Relaxed structures from a DFT study of S substituting for Al at the Σ3 (111)[1-10] symmetric tilt grain boundary in CsCl-type RhAl

They can include metastable forms and reference structures, such as a clean host or a free molecule. Learned potentials proposed many of the starting structures, and made any amorphous part.

A periodic cell (55 Al, 56 Rh and 1 S atoms), relaxed in r2SCAN with the first 20 atoms held:
112
Lattice="8.4246 0 0 4.2123 7.2959 0 0 0 24.8671" pbc="T T T"
Rh 2.106 1.216 0
Rh 6.318 1.216 0
Rh 4.212 4.864 0
Rh 8.425 4.864 0
Al 0 0 1.223
Al 4.212 0 1.223
Al 2.106 3.648 1.223
Al 6.318 3.648 1.223
Rh 4.212 2.432 1.934
Rh 8.425 2.432 1.934
Rh 6.318 6.08 1.934
Rh 10.531 6.08 1.934
Rh 4.212 2.432 22.933
Rh 8.425 2.432 22.933
Rh 6.318 6.08 22.933
Rh 10.531 6.08 22.933
Al 0 0 23.644
Al 4.212 0 23.644
Al 2.106 3.648 23.644
Al 6.318 3.648 23.644
Al 2.105 1.216 2.708
Al 6.32 1.215 2.712
Al 4.212 4.864 2.709
Al 8.425 4.863 2.709
Rh 0 0 3.683
Rh 4.214 0 3.675
Rh 2.107 3.647 3.677
Rh 6.32 3.645 3.675
Al 4.213 2.431 4.481
Al 8.425 2.428 4.481
Al 6.319 6.079 4.469
Al 10.534 6.08 4.481
Rh 2.105 1.214 5.354
Rh 6.322 1.213 5.362
Rh 4.213 4.865 5.355
Rh 8.429 4.861 5.355
Al 4.217 0.002 6.21
Al 2.109 3.645 6.218
Al 6.319 3.641 6.21
Al 8.423 0 6.257
Rh 6.319 6.077 7.048
Rh 4.216 2.428 7.071
Rh 8.422 2.424 7.078
Rh 10.535 6.084 7.078
Al 2.099 1.219 7.933
Al 4.204 4.865 7.936
Al 8.441 4.853 7.937
Al 6.323 1.211 7.974
Rh 2.111 3.644 8.748
Rh 6.315 3.65 8.741
Rh 8.419 7.295 8.741
Rh 8.413 0.004 8.826
Al 6.388 6.037 9.598
Al 4.214 2.428 9.745
Al 8.382 2.445 9.742
Al 10.496 6.105 9.743
Rh 2.042 1.254 10.437
Rh 4.151 4.898 10.445
Rh 6.283 1.231 10.51
Rh 8.405 4.872 10.471
Al 4.209 0.018 11.217
Al 6.301 3.633 11.217
Al 10.518 3.654 11.219
S 4.898 6.903 11.343
Rh 4.208 2.433 12.47
Rh 8.409 2.63 12.48
Rh 10.346 5.993 12.48
Rh 6.551 5.937 12.619
Al 8.297 0.062 13.418
Al 2.109 3.64 13.669
Al 6.321 3.622 13.68
Al 8.44 7.294 13.68
Rh 2.079 1.188 14.356
Rh 6.315 1.21 14.358
Rh 4.215 4.889 14.358
Rh 8.437 4.849 14.457
Al 4.191 2.436 15.14
Al 8.427 2.42 15.144
Al 10.535 6.073 15.144
Al 6.31 6.077 15.177
Rh 4.21 0.008 16.13
Rh 2.112 3.638 16.132
Rh 6.304 3.636 16.13
Rh 12.627 7.295 16.059
Al 2.097 1.211 16.903
Al 6.317 1.211 16.91
Al 4.207 4.865 16.904
Al 8.421 4.859 16.937
Rh 4.208 2.429 17.802
Rh 8.42 2.424 17.795
Rh 6.309 6.08 17.797
Rh 10.531 6.081 17.795
Al 12.632 7.295 18.625
Al 4.209 0.002 18.655
Al 2.106 3.644 18.654
Al 6.311 3.643 18.655
Rh 2.1 1.212 19.508
Rh 6.318 1.213 19.511
Rh 4.21 4.867 19.508
Rh 8.421 4.863 19.512
Al 4.21 2.431 20.385
Al 8.422 2.429 20.387
Al 6.314 6.08 20.389
Al 10.53 6.08 20.387
Rh 8.422 -0.001 21.187
Rh 6.317 3.647 21.191
Rh 10.529 3.647 21.191
Rh 8.423 7.295 21.191
Al 2.104 1.216 22.155
Al 6.318 1.216 22.156
Al 4.211 4.864 22.155
Al 8.424 4.863 22.159

A periodic cell (55 Al, 56 Rh and 1 S atoms), relaxed in r2SCAN with the first 20 atoms held:
112
Lattice="8.4246 0 0 4.2123 7.2959 0 0 0 24.8671" pbc="T T T"
Rh 2.106 1.216 0
Rh 6.318 1.216 0
Rh 4.212 4.864 0
Rh 8.425 4.864 0
Al 0 0 1.223
Al 4.212 0 1.223
Al 2.106 3.648 1.223
Al 6.318 3.648 1.223
Rh 4.212 2.432 1.934
Rh 8.425 2.432 1.934
Rh 6.318 6.08 1.934
Rh 10.531 6.08 1.934
Rh 4.212 2.432 22.933
Rh 8.425 2.432 22.933
Rh 6.318 6.08 22.933
Rh 10.531 6.08 22.933
Al 0 0 23.644
Al 4.212 0 23.644
Al 2.106 3.648 23.644
Al 6.318 3.648 23.644
Al 2.107 1.206 2.701
Al 6.317 1.206 2.701
Al 4.212 4.853 2.712
Al 8.425 4.854 2.709
Rh 2.107 3.626 3.667
Rh 6.317 3.626 3.667
Rh 4.212 7.272 3.66
Rh 8.424 7.273 3.665
Al 4.212 2.404 4.481
Al 8.425 2.402 4.465
Al 6.318 6.047 4.471
Al 10.53 6.047 4.471
Rh 2.101 1.172 5.319
Rh 6.323 1.171 5.319
Rh 4.212 4.832 5.342
Rh 8.425 4.824 5.342
Al 2.11 3.599 6.206
Al 6.314 3.599 6.207
Al 4.212 7.242 6.199
Al 8.424 7.244 6.204
Rh 4.212 2.374 7.009
Rh 8.424 2.367 7.026
Rh 6.314 6.021 7.045
Rh 10.536 6.021 7.046
Al 2.118 1.162 7.883
Al 6.307 1.162 7.884
Al 8.424 4.796 7.936
Al 4.212 4.746 7.987
Rh 2.067 3.582 8.729
Rh 6.356 3.581 8.729
Rh 4.212 7.206 8.711
Rh 8.425 7.202 8.724
Al 8.424 2.331 9.681
Al 6.301 5.967 9.678
Al 10.548 5.966 9.679
Rh 2.085 1.093 10.357
Rh 6.34 1.092 10.359
Rh 8.424 4.741 10.486
S 4.212 1.998 10.573
Rh 4.213 4.853 10.567
Al 2.088 3.571 11.207
Al 6.336 3.571 11.207
Al 8.425 7.009 11.225
Al 4.213 7.243 11.191
Rh 8.425 2.475 12.488
Rh 6.352 6.122 12.469
Rh 10.498 6.12 12.467
Rh 4.213 2.789 12.721
Al 4.212 0.129 13.677
Al 8.425 0.089 13.664
Al 6.351 3.763 13.679
Al 10.499 3.762 13.679
Rh 2.107 1.297 14.405
Rh 6.318 1.296 14.404
Rh 8.425 4.953 14.409
Rh 4.213 4.977 14.456
Al 4.212 2.512 15.241
Al 8.425 2.504 15.17
Al 6.315 6.171 15.173
Al 10.534 6.17 15.173
Rh 4.212 0.066 16.142
Rh 8.425 0.077 16.145
Rh 6.327 3.719 16.144
Rh 10.522 3.719 16.144
Al 2.103 1.279 16.937
Al 6.322 1.278 16.937
Al 8.425 4.925 16.944
Al 4.212 4.933 16.952
Rh 4.213 2.488 17.822
Rh 8.425 2.485 17.819
Rh 6.322 6.134 17.819
Rh 10.528 6.134 17.819
Al 4.213 0.046 18.671
Al 8.424 0.047 18.668
Al 6.321 3.695 18.671
Al 10.528 3.695 18.67
Rh 2.108 1.254 19.525
Rh 6.317 1.254 19.525
Rh 4.213 4.903 19.527
Rh 8.425 4.901 19.527
Al 4.213 2.46 20.404
Al 8.425 2.46 20.399
Al 6.319 6.109 20.4
Al 10.531 6.109 20.4
Rh 4.212 0.02 21.2
Rh 8.425 0.022 21.198
Rh 6.319 3.669 21.2
Rh 10.531 3.67 21.199
Al 2.106 1.226 22.165
Al 6.319 1.226 22.165
Al 4.213 4.874 22.167
Al 8.425 4.873 22.166

A periodic cell (55 Al, 56 Rh and 1 S atoms), relaxed in r2SCAN with the first 20 atoms held:
112
Lattice="8.4246 0 0 4.2123 7.2959 0 0 0 24.8671" pbc="T T T"
Rh 2.106 1.216 0
Rh 6.318 1.216 0
Rh 4.212 4.864 0
Rh 8.425 4.864 0
Al 0 0 1.223
Al 4.212 0 1.223
Al 2.106 3.648 1.223
Al 6.318 3.648 1.223
Rh 4.212 2.432 1.934
Rh 8.425 2.432 1.934
Rh 6.318 6.08 1.934
Rh 10.531 6.08 1.934
Rh 4.212 2.432 22.933
Rh 8.425 2.432 22.933
Rh 6.318 6.08 22.933
Rh 10.531 6.08 22.933
Al 0 0 23.644
Al 4.212 0 23.644
Al 2.106 3.648 23.644
Al 6.318 3.648 23.644
Al 2.106 1.216 2.71
Al 6.318 1.216 2.71
Al 4.212 4.865 2.713
Al 8.424 4.865 2.711
Rh 0 0 3.683
Rh 4.212 0.001 3.677
Rh 2.107 3.649 3.675
Rh 6.317 3.649 3.675
Al 4.212 2.433 4.481
Al 8.425 2.432 4.47
Al 6.316 6.081 4.483
Al 10.533 6.081 4.483
Rh 2.104 1.215 5.356
Rh 6.32 1.215 5.356
Rh 4.212 4.868 5.362
Rh 8.425 4.868 5.355
Al 4.212 0.001 6.22
Al 2.111 3.649 6.211
Al 6.313 3.649 6.211
Al 4.212 7.291 6.258
Rh 8.424 2.43 7.05
Rh 4.213 2.433 7.072
Rh 6.311 6.078 7.079
Rh 10.538 6.078 7.079
Al 2.108 1.203 7.936
Al 6.317 1.203 7.936
Al 8.425 4.879 7.937
Al 4.212 4.865 7.974
Rh 4.213 0 8.75
Rh 2.104 3.639 8.742
Rh 6.32 3.639 8.742
Rh 4.212 7.278 8.831
Al 8.425 2.506 9.599
Al 4.212 2.429 9.745
Al 6.313 6.03 9.741
Al 10.537 6.03 9.742
Rh 2.11 1.136 10.444
Rh 6.314 1.138 10.445
Rh 4.212 4.819 10.511
Rh 8.425 4.834 10.473
Al 2.124 3.631 11.217
Al 6.301 3.632 11.217
Al 8.424 7.274 11.218
S 8.425 0.779 11.337
Rh 4.212 2.427 12.466
Rh 6.483 5.964 12.48
Rh 10.364 5.962 12.479
Rh 8.423 2.693 12.619
Al 4.211 7.149 13.416
Al 2.118 3.656 13.679
Al 6.305 3.655 13.679
Al 8.424 7.294 13.668
Rh 2.076 1.199 14.356
Rh 6.347 1.199 14.357
Rh 4.212 4.857 14.356
Rh 8.423 4.874 14.456
Al 4.212 2.405 15.138
Al 6.315 6.081 15.143
Al 10.533 6.081 15.142
Al 8.424 2.418 15.177
Rh 4.212 0.003 16.132
Rh 2.117 3.636 16.129
Rh 6.306 3.636 16.129
Rh 4.212 7.28 16.058
Al 2.102 1.205 16.902
Al 6.322 1.205 16.902
Al 4.212 4.859 16.909
Al 8.424 4.857 16.936
Rh 4.212 2.424 17.801
Rh 8.424 2.419 17.796
Rh 6.313 6.075 17.794
Rh 10.535 6.075 17.794
Al 4.212 7.289 18.625
Al 2.11 3.64 18.654
Al 6.314 3.64 18.654
Al 8.424 7.294 18.654
Rh 2.102 1.21 19.508
Rh 6.322 1.21 19.508
Rh 4.212 4.863 19.51
Rh 8.425 4.859 19.512
Al 4.212 2.428 20.385
Al 8.425 2.427 20.389
Al 6.317 6.078 20.387
Al 10.532 6.078 20.387
Rh 2.106 3.646 21.191
Rh 6.318 3.646 21.191
Rh 4.212 7.293 21.187
Rh 8.424 7.294 21.191
Al 2.105 1.215 22.155
Al 6.319 1.215 22.155
Al 4.212 4.864 22.155
Al 8.425 4.863 22.159

A periodic cell (55 Al, 56 Rh and 1 S atoms), relaxed in r2SCAN with the first 20 atoms held:
112
Lattice="8.4246 0 0 4.2123 7.2959 0 0 0 24.8671" pbc="T T T"
Rh 2.106 1.216 0
Rh 6.318 1.216 0
Rh 4.212 4.864 0
Rh 8.425 4.864 0
Al 0 0 1.223
Al 4.212 0 1.223
Al 2.106 3.648 1.223
Al 6.318 3.648 1.223
Rh 4.212 2.432 1.934
Rh 8.425 2.432 1.934
Rh 6.318 6.08 1.934
Rh 10.531 6.08 1.934
Rh 4.212 2.432 22.933
Rh 8.425 2.432 22.933
Rh 6.318 6.08 22.933
Rh 10.531 6.08 22.933
Al 0 0 23.644
Al 4.212 0 23.644
Al 2.106 3.648 23.644
Al 6.318 3.648 23.644
Al 2.105 1.215 2.709
Al 6.319 1.215 2.71
Al 4.212 4.865 2.713
Al 8.425 4.864 2.706
Rh 0 -0.001 3.68
Rh 4.212 0 3.672
Rh 2.107 3.648 3.672
Rh 6.318 3.646 3.672
Al 4.213 2.432 4.479
Al 8.424 2.429 4.475
Al 6.315 6.08 4.477
Al 10.534 6.08 4.477
Rh 8.425 4.865 5.343
Rh 2.104 1.214 5.35
Rh 6.32 1.211 5.352
Rh 4.214 4.867 5.359
Al 4.213 0.001 6.207
Al 2.111 3.647 6.203
Al 6.314 3.645 6.203
Al 4.213 7.292 6.255
Rh 4.215 2.43 7.061
Rh 8.421 2.432 7.055
Rh 6.319 6.075 7.062
Rh 10.533 6.078 7.065
Al 2.099 1.207 7.929
Al 6.328 1.203 7.942
Al 8.428 4.861 7.911
Al 4.21 4.874 7.979
Rh 2.113 3.641 8.717
Rh 6.309 3.64 8.725
Rh 8.424 7.293 8.732
Rh 0.01 0.003 8.796
Al 8.405 2.4 9.697
Al 4.209 2.46 9.711
Al 6.283 6.084 9.71
Al 10.576 6.082 9.728
Rh 8.425 4.847 10.387
Rh 6.303 1.2 10.489
Rh 2.11 1.283 10.483
Rh 4.229 4.863 10.546
Al 6.283 3.585 11.177
Al 10.537 3.675 11.183
Al 8.418 7.291 11.177
Al 7.54 0.244 12.433
S 1.294 0.382 12.432
Rh 4.174 2.403 12.434
Rh 8.319 2.701 12.434
Rh 6.618 5.7 12.434
Rh 10.153 5.871 12.433
Al 6.283 3.585 13.691
Al 10.536 3.675 13.684
Al 8.418 7.29 13.69
Rh 4.228 4.863 14.321
Rh 6.304 1.199 14.378
Rh 2.109 1.283 14.383
Rh 8.424 4.847 14.481
Al 10.575 6.081 15.139
Al 8.404 2.4 15.171
Al 4.208 2.459 15.155
Al 6.282 6.083 15.157
Rh 0.01 0.003 16.071
Rh 2.114 3.641 16.15
Rh 6.308 3.639 16.142
Rh 8.423 7.293 16.135
Al 2.098 1.207 16.938
Al 6.328 1.203 16.925
Al 4.21 4.874 16.888
Al 8.428 4.86 16.956
Rh 4.215 2.429 17.806
Rh 8.421 2.432 17.812
Rh 6.319 6.075 17.804
Rh 10.533 6.077 17.802
Al 4.213 7.292 18.612
Al 4.213 0.001 18.66
Al 2.112 3.646 18.663
Al 6.314 3.645 18.664
Rh 2.104 1.214 19.517
Rh 6.321 1.211 19.515
Rh 4.214 4.867 19.508
Rh 8.425 4.865 19.524
Al 4.213 2.432 20.388
Al 8.424 2.429 20.392
Al 6.316 6.08 20.39
Al 10.534 6.08 20.39
Rh 0 -0.001 21.186
Rh 4.212 0 21.195
Rh 2.107 3.648 21.195
Rh 6.318 3.647 21.195
Al 2.106 1.215 22.158
Al 6.319 1.215 22.157
Al 4.212 4.865 22.153
Al 8.425 4.864 22.161

A periodic cell (56 Al and 56 Rh atoms), relaxed in r2SCAN with the first 20 atoms held:
112
Lattice="8.4246 0 0 4.2123 7.2959 0 0 0 24.8671" pbc="T T T"
Rh 2.106 1.216 0
Rh 6.318 1.216 0
Rh 4.212 4.864 0
Rh 8.425 4.864 0
Al 0 0 1.223
Al 4.212 0 1.223
Al 2.106 3.648 1.223
Al 6.318 3.648 1.223
Rh 4.212 2.432 1.934
Rh 8.425 2.432 1.934
Rh 6.318 6.08 1.934
Rh 10.531 6.08 1.934
Rh 4.212 2.432 22.933
Rh 8.425 2.432 22.933
Rh 6.318 6.08 22.933
Rh 10.531 6.08 22.933
Al 0 0 23.644
Al 4.212 0 23.644
Al 2.106 3.648 23.644
Al 6.318 3.648 23.644
Al 2.114 1.221 2.686
Al 6.328 1.22 2.712
Al 4.221 4.871 2.712
Al 8.435 4.87 2.707
Rh 0.02 0.012 3.674
Rh 4.234 0.012 3.666
Rh 2.127 3.661 3.666
Rh 6.339 3.66 3.668
Al 8.445 2.45 4.473
Al 4.246 2.452 4.475
Al 6.344 6.089 4.473
Al 10.561 6.097 4.474
Rh 2.14 1.236 5.298
Rh 6.356 1.241 5.35
Rh 8.458 4.884 5.338
Rh 4.252 4.885 5.351
Al 0.036 0.02 6.241
Al 4.268 0.02 6.198
Al 2.151 3.686 6.198
Al 6.355 3.669 6.208
Rh 10.593 6.116 7.038
Rh 4.268 2.462 7.064
Rh 8.464 2.471 7.052
Rh 6.372 6.093 7.053
Al 2.144 1.236 7.744
Al 8.488 4.899 7.936
Al 6.391 1.236 7.984
Al 4.267 4.915 7.984
Rh 10.582 3.743 8.705
Rh 8.53 7.291 8.707
Rh 0.07 0.039 8.767
Rh 6.394 3.69 8.75
Al 4.383 2.528 9.701
Al 10.634 6.136 9.748
Al 8.476 2.404 9.769
Al 6.32 6.141 9.777
Rh 2.32 1.345 10.095
Rh 8.453 4.879 10.473
Rh 6.384 1.229 10.566
Rh 4.261 4.908 10.567
Al 4.266 0.016 11.17
Al 2.147 3.683 11.171
Al 6.37 3.673 11.217
Al 1.793 1.014 12.218
Rh 4.093 2.36 12.471
Rh 10.306 5.949 12.492
Rh 8.285 2.518 12.583
Rh 6.325 5.893 12.595
Al 12.366 7.127 13.251
Al 6.197 3.563 13.701
Al 10.427 3.614 13.672
Al 8.35 7.207 13.672
Rh 6.241 1.146 14.356
Rh 4.122 4.815 14.358
Rh 2.028 1.163 14.508
Rh 8.344 4.807 14.454
Al 4.147 2.384 15.179
Al 8.326 2.368 15.191
Al 6.222 6.012 15.193
Al 10.464 6.031 15.169
Rh 6.244 3.596 16.148
Rh 10.47 3.597 16.143
Rh 12.568 7.247 16.068
Rh 8.358 7.255 16.142
Al 6.263 1.165 16.916
Al 4.146 4.829 16.917
Al 2.041 1.171 17.01
Al 8.367 4.822 16.951
Rh 4.163 2.396 17.818
Rh 8.369 2.393 17.814
Rh 6.263 6.04 17.815
Rh 10.48 6.044 17.805
Al 12.587 7.262 18.633
Al 6.271 3.615 18.673
Al 10.489 3.619 18.669
Al 8.384 7.266 18.669
Rh 2.068 1.19 19.536
Rh 6.285 1.189 19.516
Rh 4.175 4.843 19.516
Rh 8.389 4.84 19.524
Al 4.187 2.414 20.398
Al 8.395 2.412 20.4
Al 6.289 6.06 20.4
Al 10.505 6.062 20.397
Rh 6.298 3.634 21.198
Rh 10.51 3.635 21.198
Rh 8.405 7.282 21.198
Rh 12.615 7.282 21.192
Al 2.097 1.21 22.169
Al 6.31 1.209 22.162
Al 4.202 4.859 22.161
Al 8.416 4.858 22.166

A periodic cell (55 Al, 56 Rh and 1 S atoms), relaxed in r2SCAN with the first 20 atoms held:
112
Lattice="8.4246 0 0 4.2123 7.2959 0 0 0 24.8671" pbc="T T T"
Rh 2.106 1.216 0
Rh 6.318 1.216 0
Rh 4.212 4.864 0
Rh 8.425 4.864 0
Al 0 0 1.223
Al 4.212 0 1.223
Al 2.106 3.648 1.223
Al 6.318 3.648 1.223
Rh 4.212 2.432 1.934
Rh 8.425 2.432 1.934
Rh 6.318 6.08 1.934
Rh 10.531 6.08 1.934
Rh 4.212 2.432 22.933
Rh 8.425 2.432 22.933
Rh 6.318 6.08 22.933
Rh 10.531 6.08 22.933
Al 0 0 23.644
Al 4.212 0 23.644
Al 2.106 3.648 23.644
Al 6.318 3.648 23.644
Al 2.112 1.219 2.707
Al 6.326 1.219 2.715
Al 4.218 4.869 2.715
Al 8.431 4.868 2.709
Rh 0.015 0.009 3.68
Rh 4.227 0.009 3.673
Rh 2.122 3.656 3.672
Rh 6.332 3.655 3.673
Al 4.234 2.445 4.481
Al 8.442 2.441 4.476
Al 6.335 6.09 4.477
Al 10.553 6.092 4.481
Rh 2.13 1.229 5.344
Rh 8.451 4.88 5.345
Rh 6.346 1.228 5.359
Rh 4.237 4.882 5.359
Al 4.247 0.019 6.209
Al 2.141 3.668 6.208
Al 6.346 3.662 6.207
Al 0.029 0.016 6.255
Rh 4.255 2.455 7.064
Rh 8.455 2.457 7.056
Rh 6.356 6.092 7.057
Rh 10.569 6.101 7.069
Al 2.141 1.235 7.893
Al 8.473 4.89 7.929
Al 6.369 1.228 7.982
Al 4.25 4.899 7.982
Rh 4.262 0.021 8.728
Rh 2.153 3.68 8.724
Rh 6.362 3.67 8.734
Rh 0.057 0.031 8.784
Al 8.453 2.429 9.7
Al 4.305 2.482 9.72
Al 6.333 6.106 9.704
Al 10.629 6.132 9.755
Rh 2.209 1.291 10.387
Rh 8.466 4.882 10.425
Rh 6.37 1.244 10.543
Rh 4.271 4.886 10.541
Al 4.281 0.021 11.184
Al 2.163 3.703 11.185
Al 6.355 3.654 11.193
S 1.18 0.636 12.268
Rh 4.21 2.429 12.436
Rh 8.372 2.711 12.47
Rh 6.547 5.845 12.47
Rh 10.255 5.929 12.454
Al 12.17 7.035 13.326
Al 6.27 3.605 13.672
Al 10.504 3.673 13.675
Al 8.425 7.258 13.676
Rh 2.105 1.228 14.31
Rh 6.274 1.197 14.369
Rh 4.182 4.835 14.365
Rh 8.393 4.84 14.468
Al 4.176 2.411 15.157
Al 8.382 2.392 15.158
Al 10.474 6.044 15.209
Al 6.264 6.062 15.154
Rh 12.604 7.275 16.017
Rh 6.276 3.621 16.133
Rh 10.503 3.609 16.14
Rh 8.375 7.286 16.137
Al 2.058 1.188 16.92
Al 6.291 1.192 16.913
Al 4.18 4.85 16.912
Al 8.389 4.841 16.95
Rh 4.184 2.413 17.806
Rh 8.394 2.404 17.797
Rh 6.279 6.065 17.796
Rh 10.505 6.064 17.804
Al 12.61 7.28 18.616
Al 6.289 3.63 18.659
Al 10.509 3.629 18.662
Al 8.398 7.285 18.661
Rh 2.082 1.202 19.512
Rh 6.3 1.201 19.51
Rh 4.191 4.856 19.51
Rh 8.402 4.851 19.515
Al 4.197 2.423 20.389
Al 8.408 2.419 20.39
Al 6.299 6.072 20.39
Al 10.517 6.072 20.394
Rh 6.306 3.641 21.192
Rh 10.518 3.641 21.193
Rh 8.412 7.289 21.193
Rh 12.625 7.289 21.186
Al 2.1 1.212 22.158
Al 6.314 1.213 22.157
Al 4.207 4.862 22.156
Al 8.419 4.861 22.161

A slab (55 Al, 56 Rh and 1 S atoms), relaxed in r2SCAN with the first 20 atoms held:
112
Lattice="8.4246 0 0 4.2123 7.2959 0 0 0 36.31" pbc="T T F"
Rh 4.208 2.438 16.63
Rh 8.42 2.438 16.63
Rh 6.314 6.086 16.63
Rh 10.526 6.086 16.63
Al 4.208 0.006 17.323
Al 8.421 0.006 17.323
Al 6.314 3.654 17.323
Al 10.527 3.654 17.323
Rh 2.102 1.222 18.542
Rh 6.314 1.222 18.542
Rh 4.208 4.87 18.542
Rh 8.42 4.87 18.542
Al 4.208 0.006 19.759
Al 8.421 0.006 19.759
Al 6.314 3.654 19.759
Al 10.527 3.654 19.759
Rh 4.208 2.438 20.448
Rh 8.42 2.438 20.448
Rh 6.314 6.086 20.448
Rh 10.526 6.086 20.448
S 8.418 0.008 5.256
Rh 8.419 2.253 6.422
Rh 6.154 6.176 6.422
Rh 10.684 6.176 6.423
Rh 4.207 2.432 6.53
Al 6.345 3.67 7.07
Al 10.494 3.67 7.07
Al 8.419 7.261 7.068
Al 8.42 0.004 7.482
Rh 8.419 4.867 7.981
Rh 2.12 1.23 8.107
Rh 6.294 1.23 8.107
Rh 4.207 4.847 8.106
Al 4.207 2.437 8.905
Al 8.419 2.453 8.864
Al 6.328 6.075 8.864
Al 10.511 6.075 8.865
Rh 6.325 3.659 9.774
Rh 10.514 3.659 9.774
Rh 8.419 7.286 9.774
Rh 8.419 0.005 9.88
Al 2.106 1.222 10.6
Al 6.309 1.222 10.6
Al 4.207 4.863 10.599
Al 8.419 4.868 10.561
Rh 4.207 2.437 11.487
Rh 8.42 2.444 11.498
Rh 6.319 6.081 11.498
Rh 10.52 6.081 11.498
Al 4.207 0 12.312
Al 6.317 3.654 12.312
Al 10.522 3.654 12.312
Al 8.42 0.004 12.36
Rh 2.106 1.224 13.199
Rh 6.309 1.224 13.199
Rh 4.207 4.864 13.199
Rh 8.42 4.869 13.193
Al 4.207 2.437 14.076
Al 8.42 2.44 14.073
Al 6.316 6.083 14.073
Al 10.523 6.083 14.073
Rh 4.208 0.005 14.875
Rh 8.42 0.005 14.882
Rh 6.314 3.653 14.875
Rh 10.526 3.653 14.875
Al 2.103 1.222 15.836
Al 6.313 1.222 15.836
Al 4.208 4.868 15.836
Al 8.42 4.869 15.832
Al 2.1 1.221 21.244
Al 6.316 1.221 21.244
Al 4.208 4.871 21.244
Al 8.42 4.869 21.247
Rh 4.208 0.007 22.201
Rh 8.42 0.005 22.209
Rh 6.312 3.651 22.201
Rh 10.528 3.651 22.201
Al 4.208 2.436 23.013
Al 8.42 2.435 23.009
Al 6.312 6.085 23.009
Al 10.528 6.085 23.009
Rh 2.098 1.218 23.877
Rh 6.318 1.218 23.877
Rh 4.208 4.873 23.877
Rh 8.42 4.869 23.876
Al 4.208 0.005 24.743
Al 6.313 3.651 24.744
Al 10.528 3.651 24.744
Al 8.42 0.004 24.802
Rh 4.208 2.437 25.597
Rh 8.42 2.445 25.587
Rh 6.321 6.08 25.587
Rh 10.52 6.08 25.587
Al 2.096 1.216 26.468
Al 6.32 1.216 26.468
Al 4.208 4.874 26.468
Al 8.42 4.868 26.485
Rh 8.42 0.004 27.323
Rh 6.328 3.66 27.256
Rh 10.512 3.66 27.256
Rh 8.42 7.284 27.253
Al 4.208 2.435 28.289
Al 8.421 2.394 28.269
Al 6.278 6.104 28.268
Al 10.563 6.104 28.268
Rh 2.14 1.242 28.932
Rh 6.276 1.242 28.932
Rh 4.208 4.822 28.934
Rh 8.421 4.869 29.005
Al 4.208 -0.001 29.753
Al 6.321 3.652 29.757
Al 10.52 3.652 29.757

A slab (55 Al, 56 Rh and 1 S atoms), relaxed in r2SCAN with the first 20 atoms held:
112
Lattice="8.4246 0 0 4.2123 7.2959 0 0 0 36.31" pbc="T T F"
Rh 4.208 2.438 16.63
Rh 8.42 2.438 16.63
Rh 6.314 6.086 16.63
Rh 10.526 6.086 16.63
Al 4.208 0.006 17.323
Al 8.421 0.006 17.323
Al 6.314 3.654 17.323
Al 10.527 3.654 17.323
Rh 2.102 1.222 18.542
Rh 6.314 1.222 18.542
Rh 4.208 4.87 18.542
Rh 8.42 4.87 18.542
Al 4.208 0.006 19.759
Al 8.421 0.006 19.759
Al 6.314 3.654 19.759
Al 10.527 3.654 19.759
Rh 4.208 2.438 20.448
Rh 8.42 2.438 20.448
Rh 6.314 6.086 20.448
Rh 10.526 6.086 20.448
Rh 4.208 2.438 6.5
Rh 8.42 2.438 6.5
Rh 6.314 6.086 6.5
Rh 10.526 6.086 6.5
Al 4.208 0.007 7.133
Al 8.42 0.007 7.133
Al 6.314 3.655 7.133
Al 10.526 3.655 7.133
Rh 2.102 1.222 8.092
Rh 6.314 1.222 8.092
Rh 4.208 4.87 8.092
Rh 8.42 4.87 8.091
Al 4.208 2.439 8.887
Al 8.42 2.439 8.887
Al 6.314 6.087 8.887
Al 10.526 6.087 8.887
Rh 4.208 0.006 9.799
Rh 8.42 0.006 9.799
Rh 6.314 3.654 9.799
Rh 10.526 3.654 9.799
Al 2.102 1.222 10.591
Al 6.314 1.222 10.591
Al 4.208 4.87 10.591
Al 8.42 4.87 10.591
Rh 4.208 2.438 11.499
Rh 8.42 2.438 11.5
Rh 6.314 6.086 11.499
Rh 10.526 6.086 11.499
Al 4.208 0.005 12.319
Al 8.42 0.005 12.319
Al 6.314 3.653 12.319
Al 10.526 3.653 12.319
Rh 2.102 1.222 13.199
Rh 6.314 1.222 13.199
Rh 4.208 4.87 13.199
Rh 8.42 4.87 13.199
Al 4.208 2.437 14.073
Al 8.42 2.437 14.073
Al 6.314 6.085 14.073
Al 10.526 6.085 14.073
Rh 4.208 0.006 14.877
Rh 8.42 0.005 14.877
Rh 6.314 3.654 14.877
Rh 10.526 3.653 14.877
Al 2.102 1.222 15.832
Al 6.314 1.222 15.832
Al 4.208 4.87 15.832
Al 8.42 4.87 15.833
Al 2.101 1.221 21.239
Al 6.315 1.221 21.239
Al 4.208 4.871 21.239
Al 8.42 4.87 21.244
Rh 4.208 0.006 22.205
Rh 8.42 0.005 22.208
Rh 6.313 3.652 22.205
Rh 10.527 3.652 22.205
Al 4.208 2.437 23.008
Al 8.42 2.436 23.004
Al 6.313 6.085 23.004
Al 10.527 6.085 23.004
Rh 2.098 1.218 23.882
Rh 6.318 1.218 23.882
Rh 4.208 4.873 23.881
Rh 8.42 4.868 23.888
Al 4.208 0.006 24.745
Al 6.312 3.651 24.745
Al 10.528 3.651 24.745
Al 8.42 0.003 24.778
Rh 4.208 2.435 25.591
Rh 8.42 2.436 25.599
Rh 6.316 6.081 25.597
Rh 10.524 6.081 25.597
Al 2.101 1.218 26.464
Al 6.314 1.218 26.464
Al 4.208 4.867 26.464
Al 8.42 4.868 26.479
Rh 4.208 0.01 27.27
Rh 8.42 0.002 27.346
Rh 2.107 3.648 27.271
Rh 6.309 3.648 27.271
Al 8.42 2.467 28.247
Al 6.341 6.068 28.243
Al 10.499 6.068 28.243
Al 4.208 2.434 28.344
Rh 2.069 1.202 28.947
Rh 6.346 1.202 28.947
Rh 4.208 4.902 28.95
Rh 8.42 4.87 29.004
Al 4.208 0.013 29.78
Al 2.111 3.641 29.783
Al 6.304 3.641 29.783
S 12.632 7.294 29.818
